Relaxed structures: R-3m RbHoO2(10-14) on I-42d CuInSe2(101)

4 cells of RbHoO2(10-14) on 3 of CuInSe2(101), with [1-210] along [11-1]; the film is strained by +4.3% and +3.1% in the plane and −2.1% along its normal. The learned potential PET-MAD placed the film on the substrate, for up to three pairs of terminations. DFT then relaxed up to 6 Å on each side of the interface, with the rest of the substrate held and the rest of the film rigid, and the same atoms of each slab alone.

The interface (30 Cu, 32 Ho, 30 In, 64 O, 32 Rb and 60 Se atoms), relaxed in r2SCAN+rVV10:
248
Lattice="-2.893 6.4874 0 -14.4651 -6.4874 0 0 0 60.48" pbc="T T F"
Se -13.08 -0.687 7.55
Se -7.294 -0.687 7.55
Se -4.401 5.8 7.55
Se -15.65 -3.128 8.718
Se -9.864 -3.128 8.718
Se -6.971 3.359 8.718
In -14.028 1.174 8.926
In -8.242 1.174 8.926
In -2.456 1.174 8.926
In -11.549 -1.331 9.493
In -5.763 -1.331 9.493
In -2.87 5.156 9.493
Se -13.145 -5.708 10.454
Se -10.252 0.78 10.454
Se -4.466 0.78 10.454
Cu -14.609 -3.773 10.775
Cu -8.823 -3.773 10.775
Cu -5.93 2.715 10.775
Se -13.173 -1.92 11.488
Se -7.387 -1.92 11.488
Se -4.494 4.567 11.488
Cu -14.447 0.029 12.117
Cu -8.661 0.029 12.117
Cu -2.875 0.029 12.117
Se -13.031 1.921 12.645
Se -7.245 1.921 12.645
Se -1.458 1.921 12.645
In -11.572 -2.544 13.439
In -5.786 -2.544 13.439
In -2.893 3.944 13.439
Se -15.737 -0.599 14.087
Se -9.951 -0.599 14.087
Se -4.165 -0.599 14.087
In -14.465 -5.142 14.734
In -11.572 1.345 14.734
In -5.786 1.345 14.734
Se -13.019 -3.12 15.538
Se -7.233 -3.12 15.538
Se -4.34 3.368 15.538
Cu -14.465 -1.253 16.029
Cu -8.679 -1.253 16.029
Cu -2.893 -1.253 16.029
Se -13.193 0.691 16.676
Se -7.407 0.691 16.676
Se -1.621 0.691 16.676
Cu -11.572 -3.852 17.323
Cu -8.679 2.635 17.323
Cu -2.893 2.635 17.323
Se -15.912 -1.986 17.814
Se -10.126 -1.986 17.814
Se -7.233 4.502 17.814
In -14.465 -6.451 18.618
In -11.572 0.037 18.618
In -5.786 0.037 18.618
Se -12.844 -4.506 19.265
Se -9.951 1.981 19.265
Se -4.165 1.981 19.265
In -14.465 -2.562 19.913
In -8.679 -2.562 19.913
In -5.786 3.926 19.913
Se -13.019 -0.54 20.716
Se -7.233 -0.54 20.716
Se -1.447 -0.54 20.716
Cu -11.572 -5.16 21.207
Cu -8.679 1.327 21.207
Cu -2.893 1.327 21.207
Se -10.3 -3.216 21.855
Se -7.407 3.271 21.855
Se -1.621 3.271 21.855
Cu -11.572 -1.272 22.502
Cu -5.786 -1.272 22.502
Cu -2.893 5.216 22.502
Se -15.912 0.595 22.993
Se -10.126 0.595 22.993
Se -4.34 0.595 22.993
In -14.465 -3.87 23.797
In -8.679 -3.87 23.797
In -5.786 2.617 23.797
Se -12.844 -1.926 24.444
Se -7.058 -1.926 24.444
Se -4.165 4.561 24.444
In -14.465 0.018 25.092
In -8.679 0.018 25.092
In -2.893 0.018 25.092
Se -10.126 -4.447 25.895
Se -7.233 2.041 25.895
Se -1.447 2.041 25.895
Cu -11.572 -2.58 26.386
Cu -5.786 -2.58 26.386
Cu -2.893 3.907 26.386
Se -16.086 -0.636 27.034
Se -10.3 -0.636 27.034
Se -4.514 -0.636 27.034
Cu -14.482 -5.193 27.684
Cu -11.609 1.273 27.703
Cu -5.75 1.341 27.666
Se -13.061 -3.298 28.113
Se -10.112 3.117 28.125
Se -4.345 3.216 28.195
In -8.631 -1.319 28.924
In -14.549 -1.366 29.015
In -2.868 -1.217 28.978
Se -6.921 0.516 29.611
Se -13.016 0.691 29.57
Se -1.304 0.744 29.643
In -8.459 2.562 30.068
In -11.812 -3.876 30.324
In -3.07 2.564 30.412
Se -10.211 -1.843 30.988
Cu -11.234 0.499 31.005
Cu -14.039 -6.18 31.18
Se -15.977 -1.86 31.164
Se -7.066 4.453 31.201
Cu -5.296 0.039 31.34
Cu -8.551 -3.309 31.564
Se -9.746 1.817 32.177
Se -13.13 -4.42 32.415
Se -4.459 1.927 32.413
Cu -14.66 -2.558 33.005
Cu -5.724 -1.922 32.967
Rb -9.186 -1.264 34.466
Rb -3.529 4.798 34.464
O -14.752 -2.105 34.823
O -6.083 -1.986 34.753
Rb -1.913 1.542 34.759
O -7.433 1.193 35.096
Rb -10.887 1.737 35.083
O -13.319 -5.327 35.232
Ho -5.45 0.243 35.211
Ho -12.691 -3.181 35.266
Ho -14.252 0.148 35.271
Ho -6.89 3.327 35.262
O -10.669 -4.17 35.39
O -12.126 -0.889 35.38
O -3.389 -0.905 35.375
O -4.855 2.422 35.439
O -12.577 -3.036 37.421
O -14.035 0.164 37.407
O -5.336 0.189 37.371
O -6.836 3.452 37.399
Rb -15.69 -2.501 37.474
Rb -6.976 -2.416 37.487
Rb -14.227 -5.757 37.63
Ho -10.478 -4.041 37.639
Ho -11.916 -0.819 37.6
Ho -3.224 -0.803 37.592
Rb -8.401 0.765 37.573
Ho -4.662 2.449 37.64
O -9.845 -1.842 37.823
O -11.313 1.424 37.827
O -2.626 1.422 37.82
O -4.069 4.647 37.835
O -10.379 -3.994 39.884
O -11.825 -0.75 39.884
O -3.146 -0.75 39.884
O -4.593 2.493 39.884
Rb -13.331 -3.402 40.099
Ho -9.717 -1.777 40.098
Rb -14.777 -0.158 40.099
Rb -6.098 -0.158 40.099
Ho -11.164 1.467 40.098
Ho -2.485 1.467 40.098
Rb -7.545 3.085 40.099
Ho -3.931 4.711 40.098
O -7.606 -2.805 40.311
O -9.052 0.439 40.311
O -0.373 0.439 40.311
O -1.82 3.683 40.311
O -9.615 -1.705 42.372
O -11.062 1.538 42.372
O -2.383 1.538 42.372
O -3.829 4.782 42.372
Rb -11.121 -4.357 42.587
Ho -7.507 -2.732 42.586
Rb -12.567 -1.113 42.587
Rb -3.888 -1.113 42.587
Ho -8.954 0.512 42.586
Ho -0.275 0.512 42.586
Rb -5.335 2.13 42.587
Ho -1.721 3.756 42.586
O -14.075 -3.76 42.799
O -15.521 -0.516 42.799
O -6.842 -0.516 42.799
O -8.289 2.728 42.799
O -14.638 -5.904 44.86
O -16.085 -2.66 44.86
O -7.405 -2.66 44.86
O -8.852 0.583 44.86
Ho -13.976 -3.687 45.074
Rb -10.357 -2.068 45.075
Ho -15.423 -0.443 45.074
Ho -6.744 -0.443 45.074
Rb -11.804 1.175 45.075
Rb -3.125 1.175 45.075
Ho -8.19 2.8 45.074
Rb -4.571 4.419 45.075
O -11.865 -4.715 45.287
O -13.311 -1.471 45.287
O -4.632 -1.471 45.287
O -6.079 1.773 45.287
O -13.874 -3.615 47.348
O -15.321 -0.372 47.348
O -6.642 -0.372 47.348
O -8.088 2.872 47.348
Ho -11.766 -4.642 47.562
Rb -8.147 -3.023 47.563
Ho -13.213 -1.398 47.562
Ho -4.534 -1.398 47.562
Rb -9.594 0.22 47.563
Rb -0.915 0.22 47.563
Ho -5.98 1.845 47.562
Rb -2.361 3.464 47.563
O -11.101 -2.426 47.775
O -12.548 0.818 47.775
O -3.869 0.818 47.775
O -5.315 4.061 47.775
O -11.633 -4.591 49.877
O -13.079 -1.348 49.877
O -4.4 -1.348 49.877
O -5.847 1.896 49.877
Rb -14.499 -3.933 50.091
Ho -11.012 -2.367 50.099
Rb -15.946 -0.689 50.091
Rb -7.267 -0.689 50.091
Ho -12.458 0.877 50.099
Ho -3.779 0.877 50.099
Rb -8.713 2.555 50.091
Ho -5.226 4.121 50.099
O -8.871 -3.359 50.261
O -10.318 -0.115 50.261
O -1.639 -0.115 50.261
O -3.085 3.129 50.261
O -10.813 -2.278 52.349
O -12.26 0.966 52.349
O -3.581 0.966 52.349
O -5.027 4.21 52.349
Ho -8.643 -3.254 52.423
Ho -10.09 -0.01 52.423
Ho -1.411 -0.01 52.423
Ho -2.857 3.233 52.423
O -15.343 -4.313 52.651
O -16.789 -1.069 52.651
O -8.11 -1.069 52.651
O -9.557 2.174 52.651
Rb -12.259 -4.869 52.887
Rb -13.705 -1.625 52.887
Rb -5.026 -1.625 52.887
Rb -6.473 1.619 52.887

The strained slab of R-3m RbHoO2(10-14) alone (32 Ho, 64 O and 32 Rb atoms), relaxed in r2SCAN+rVV10:
128
Lattice="-2.893 6.4874 0 -14.4651 -6.4874 0 0 0 32" pbc="T T F"
Rb -9.23 -1.549 7.031
Rb -10.684 1.691 7.029
Rb -1.999 1.694 7.03
Rb -3.449 4.937 7.031
O -13.308 -5.311 7.247
O -14.754 -2.067 7.247
O -6.075 -2.067 7.247
O -7.521 1.176 7.247
O -10.644 -4.122 7.532
Ho -12.8 -3.14 7.47
O -12.091 -0.878 7.532
O -3.411 -0.878 7.532
Ho -14.248 0.103 7.471
Ho -5.568 0.104 7.47
O -4.858 2.366 7.532
Ho -7.015 3.347 7.471
O -12.58 -3.041 9.598
O -14.027 0.202 9.599
O -5.347 0.203 9.598
O -6.794 3.446 9.598
Rb -14.195 -5.716 9.772
Ho -10.458 -4.04 9.771
Rb -15.642 -2.472 9.772
Rb -6.963 -2.471 9.772
Ho -11.905 -0.796 9.771
Ho -3.226 -0.796 9.771
Rb -8.41 0.773 9.772
Ho -4.672 2.448 9.771
O -9.845 -1.821 9.975
O -11.292 1.423 9.975
O -2.612 1.423 9.975
O -4.059 4.667 9.975
O -10.373 -3.987 12.051
O -11.82 -0.743 12.051
O -3.141 -0.744 12.051
O -4.587 2.5 12.051
Rb -13.325 -3.395 12.267
Ho -9.712 -1.77 12.265
Rb -14.772 -0.151 12.267
Rb -6.093 -0.152 12.267
Ho -11.158 1.474 12.265
Ho -2.479 1.474 12.265
Rb -7.539 3.092 12.267
Ho -3.926 4.717 12.265
O -7.6 -2.798 12.479
O -9.047 0.446 12.479
O -0.368 0.446 12.479
O -1.814 3.689 12.479
O -9.61 -1.699 14.539
O -11.056 1.545 14.539
O -2.377 1.545 14.539
O -3.824 4.789 14.539
Rb -11.115 -4.35 14.755
Ho -7.502 -2.725 14.753
Rb -12.562 -1.107 14.755
Rb -3.883 -1.107 14.755
Ho -8.948 0.519 14.753
Ho -0.269 0.519 14.753
Rb -5.329 2.137 14.755
Ho -1.716 3.762 14.753
O -14.069 -3.753 14.966
O -15.516 -0.509 14.966
O -6.837 -0.509 14.966
O -8.283 2.734 14.966
O -14.633 -5.897 17.027
O -16.079 -2.654 17.027
O -7.4 -2.654 17.027
O -8.846 0.59 17.027
Ho -13.971 -3.68 17.241
Rb -10.352 -2.062 17.242
Ho -15.417 -0.436 17.241
Ho -6.738 -0.436 17.241
Rb -11.798 1.182 17.242
Rb -3.119 1.182 17.242
Ho -8.185 2.807 17.241
Rb -4.566 4.426 17.242
O -11.859 -4.708 17.454
O -13.306 -1.464 17.454
O -4.627 -1.464 17.454
O -6.073 1.779 17.454
O -13.869 -3.609 19.515
O -15.316 -0.365 19.515
O -6.636 -0.365 19.515
O -8.083 2.879 19.515
Ho -11.761 -4.635 19.729
Rb -8.142 -3.017 19.73
Ho -13.207 -1.391 19.729
Ho -4.528 -1.391 19.729
Rb -9.588 0.227 19.73
Rb -0.909 0.227 19.73
Ho -5.975 1.852 19.729
Rb -2.356 3.471 19.73
O -11.096 -2.419 19.942
O -12.542 0.824 19.942
O -3.863 0.824 19.942
O -5.31 4.068 19.942
O -11.627 -4.585 22.044
O -13.074 -1.341 22.044
O -4.395 -1.341 22.044
O -5.841 1.903 22.044
Rb -14.494 -3.926 22.259
Ho -11.006 -2.36 22.267
Rb -15.94 -0.682 22.259
Rb -7.261 -0.682 22.259
Ho -12.453 0.884 22.267
Ho -3.774 0.884 22.267
Rb -8.708 2.561 22.259
Ho -5.22 4.127 22.267
O -8.866 -3.352 22.428
O -10.312 -0.108 22.428
O -1.633 -0.108 22.428
O -3.08 3.136 22.428
O -10.808 -2.271 24.516
O -12.254 0.973 24.516
O -3.575 0.973 24.516
O -5.022 4.216 24.516
Ho -8.638 -3.247 24.59
Ho -10.084 -0.004 24.59
Ho -1.405 -0.004 24.59
Ho -2.852 3.24 24.59
O -15.337 -4.306 24.818
O -16.784 -1.062 24.818
O -8.105 -1.062 24.818
O -9.551 2.181 24.818
Rb -12.253 -4.862 25.055
Rb -13.7 -1.618 25.055
Rb -5.021 -1.618 25.055
Rb -6.467 1.626 25.055

The interface (30 Cu, 32 Ho, 30 In, 64 O, 32 Rb and 60 Se atoms), relaxed in r2SCAN+rVV10:
248
Lattice="-2.893 6.4874 0 -14.4651 -6.4874 0 0 0 60.48" pbc="T T F"
Se -12.857 -4.429 7.531
Se -9.964 2.059 7.531
Se -4.178 2.059 7.531
Cu -14.464 -5.808 8.305
Cu -11.571 0.68 8.305
Cu -5.785 0.68 8.305
Cu -14.17 -3.112 8.899
Cu -8.384 -3.112 8.899
Cu -5.491 3.376 8.899
Se -13.161 -0.758 9.079
Se -7.375 -0.758 9.079
Se -4.482 5.729 9.079
In -11.69 -5.101 9.723
In -8.797 1.387 9.723
In -3.011 1.387 9.723
Se -15.82 -3.203 10.537
Se -10.034 -3.203 10.537
Se -7.141 3.284 10.537
In -11.594 -1.179 11.127
In -5.808 -1.179 11.127
In -2.915 5.309 11.127
Se -13.01 -5.686 11.929
Se -10.117 0.802 11.929
Se -4.331 0.802 11.929
Cu -14.465 -3.834 12.421
Cu -8.679 -3.834 12.421
Cu -5.786 2.654 12.421
Se -13.193 -1.889 13.068
Se -7.407 -1.889 13.068
Se -4.514 4.598 13.068
Cu -14.465 0.055 13.716
Cu -8.679 0.055 13.716
Cu -2.893 0.055 13.716
Se -13.019 1.922 14.207
Se -7.233 1.922 14.207
Se -1.447 1.921 14.207
In -11.572 -2.544 15.01
In -5.786 -2.544 15.01
In -2.893 3.944 15.01
Se -15.737 -0.599 15.658
Se -9.951 -0.599 15.658
Se -4.165 -0.599 15.658
In -14.465 -5.142 16.305
In -11.572 1.345 16.305
In -5.786 1.345 16.305
Se -13.019 -3.12 17.109
Se -7.233 -3.12 17.109
Se -4.34 3.368 17.109
Cu -14.465 -1.253 17.6
Cu -8.679 -1.253 17.6
Cu -2.893 -1.253 17.6
Se -13.193 0.691 18.247
Se -7.407 0.691 18.247
Se -1.621 0.691 18.247
Cu -11.572 -3.852 18.894
Cu -8.679 2.635 18.894
Cu -2.893 2.635 18.894
Se -15.912 -1.986 19.385
Se -10.126 -1.986 19.385
Se -7.233 4.502 19.385
In -14.465 -6.451 20.189
In -11.572 0.037 20.189
In -5.786 0.037 20.189
Se -12.844 -4.506 20.837
Se -9.951 1.981 20.837
Se -4.165 1.981 20.837
In -14.465 -2.562 21.484
In -8.679 -2.562 21.484
In -5.786 3.926 21.484
Se -13.019 -0.54 22.288
Se -7.233 -0.54 22.288
Se -1.447 -0.54 22.288
Cu -11.572 -5.16 22.779
Cu -8.679 1.327 22.779
Cu -2.893 1.327 22.779
Se -10.3 -3.216 23.426
Se -7.407 3.271 23.426
Se -1.621 3.271 23.426
Cu -11.572 -1.272 24.073
Cu -5.786 -1.272 24.073
Cu -2.893 5.216 24.073
Se -15.912 0.595 24.564
Se -10.126 0.595 24.564
Se -4.34 0.595 24.564
In -14.465 -3.87 25.368
In -8.679 -3.87 25.368
In -5.786 2.617 25.368
Se -12.844 -1.926 26.015
Se -7.058 -1.926 26.015
Se -4.165 4.561 26.015
In -14.465 0.018 26.663
In -8.679 0.018 26.663
In -2.893 0.018 26.663
Se -10.164 -4.435 27.442
Se -7.199 2.019 27.494
Se -1.47 2.039 27.463
Cu -11.596 -2.561 28.017
Cu -5.746 -2.569 28.016
Cu -2.94 3.869 28.006
Se -16.17 -0.606 28.53
Se -10.312 -0.596 28.583
Se -4.436 -0.622 28.64
Cu -11.778 1.207 29.314
Cu -14.661 -5.271 29.35
Cu -5.783 1.321 29.365
Se -13.205 -3.333 29.616
Se -7.469 -3.308 29.571
Se -4.255 3.114 29.899
In -14.59 -1.24 30.483
In -2.637 -1.177 30.538
In -8.684 -1.17 30.58
In -8.151 2.82 30.762
In -11.057 -3.666 30.949
Se -12.871 0.553 31.334
Se -6.994 0.618 31.348
Se -1.181 0.694 31.461
In -2.953 2.526 32.178
Se -4.381 -1.881 32.271
Se -10.334 -1.759 32.464
Se -15.772 -1.983 32.57
O -3.52 2.267 34.126
Rb -12.916 -3.734 34.652
Rb -5.872 -0.679 34.848
Rb -7.189 2.54 34.832
Rb -14.06 -0.379 34.854
O -5.14 5.388 35.062
O -11.164 -1.14 35.177
Ho -1.712 1.026 35.21
O -12.572 2.082 35.153
Ho -3.158 4.469 35.164
Ho -9.196 -2.255 35.313
Ho -10.615 1.029 35.334
O -8.499 0.038 35.402
O -17.05 0.134 35.38
O -9.924 3.283 35.392
O -15.627 -3.234 35.452
O -3.141 4.369 37.335
O -1.748 1.117 37.368
O -8.931 -2.12 37.466
O -10.385 1.141 37.463
Rb -4.796 1.683 37.539
Rb -6.168 4.946 37.527
Ho -15.505 -3.115 37.616
Rb -12.043 -1.571 37.637
Ho -16.923 0.144 37.646
Ho -8.294 0.114 37.634
Rb -13.479 1.717 37.637
Ho -9.72 3.375 37.629
O -13.452 -4.155 37.849
O -14.905 -0.885 37.846
O -6.201 -0.876 37.816
O -7.635 2.342 37.819
O -15.416 -3.06 39.899
O -16.862 0.183 39.899
O -8.183 0.183 39.899
O -9.63 3.427 39.899
Ho -13.307 -4.087 40.114
Rb -9.688 -2.468 40.115
Ho -14.754 -0.843 40.114
Ho -6.075 -0.843 40.114
Rb -11.135 0.775 40.115
Rb -2.456 0.775 40.115
Ho -7.521 2.401 40.114
Rb -3.902 4.019 40.115
O -12.642 -1.871 40.327
O -14.089 1.373 40.327
O -5.41 1.373 40.327
O -6.856 4.616 40.327
O -13.206 -4.015 42.387
O -14.652 -0.772 42.387
O -5.973 -0.772 42.387
O -7.42 2.472 42.387
Ho -12.544 -1.798 42.601
Rb -8.925 -0.18 42.603
Ho -13.99 1.446 42.601
Ho -5.311 1.446 42.601
Rb -10.371 3.064 42.603
Rb -1.692 3.064 42.603
Ho -6.758 4.689 42.601
Rb -3.139 6.308 42.603
O -10.432 -2.826 42.815
O -11.879 0.418 42.815
O -3.2 0.418 42.815
O -4.646 3.661 42.815
O -12.442 -1.727 44.875
O -13.889 1.517 44.875
O -5.21 1.517 44.875
O -6.656 4.761 44.875
Rb -13.947 -4.378 45.091
Ho -10.334 -2.753 45.089
Rb -15.394 -1.135 45.091
Rb -6.715 -1.135 45.091
Ho -11.78 0.491 45.089
Ho -3.101 0.491 45.089
Rb -8.161 2.109 45.091
Ho -4.548 3.734 45.089
O -9.669 -0.538 45.303
O -11.115 2.706 45.303
O -2.436 2.706 45.303
O -3.883 5.95 45.303
O -10.232 -2.682 47.363
O -11.679 0.562 47.363
O -3 0.562 47.363
O -4.446 3.806 47.363
Rb -13.184 -2.09 47.579
Ho -9.57 -0.465 47.577
Rb -14.631 1.154 47.579
Rb -5.951 1.154 47.579
Ho -11.017 2.779 47.577
Ho -2.338 2.779 47.577
Rb -7.398 4.398 47.579
Ho -3.784 6.023 47.577
O -14.692 -4.736 47.791
O -16.138 -1.492 47.791
O -7.459 -1.492 47.791
O -8.905 1.751 47.791
O -9.437 -0.414 49.892
O -10.883 2.83 49.892
O -2.204 2.83 49.892
O -3.651 6.073 49.892
Ho -14.602 -4.677 50.115
Rb -10.857 -2.999 50.107
Ho -16.048 -1.433 50.115
Ho -7.369 -1.433 50.115
Rb -12.303 0.245 50.107
Rb -3.624 0.245 50.107
Ho -8.816 1.811 50.115
Rb -5.071 3.488 50.107
O -13.908 -2.425 50.276
O -15.354 0.819 50.276
O -6.675 0.819 50.276
O -8.122 4.063 50.276
O -14.403 -4.588 52.365
Ho -13.68 -2.32 52.438
O -15.85 -1.344 52.365
O -7.171 -1.344 52.365
Ho -15.126 0.923 52.438
Ho -6.447 0.923 52.438
O -8.617 1.9 52.365
Ho -7.894 4.167 52.438
O -11.7 -3.379 52.666
O -13.147 -0.136 52.666
O -4.468 -0.136 52.666
O -5.914 3.108 52.666
Rb -10.063 -0.691 52.903
Rb -11.509 2.553 52.903
Rb -2.83 2.553 52.903
Rb -4.277 5.796 52.903
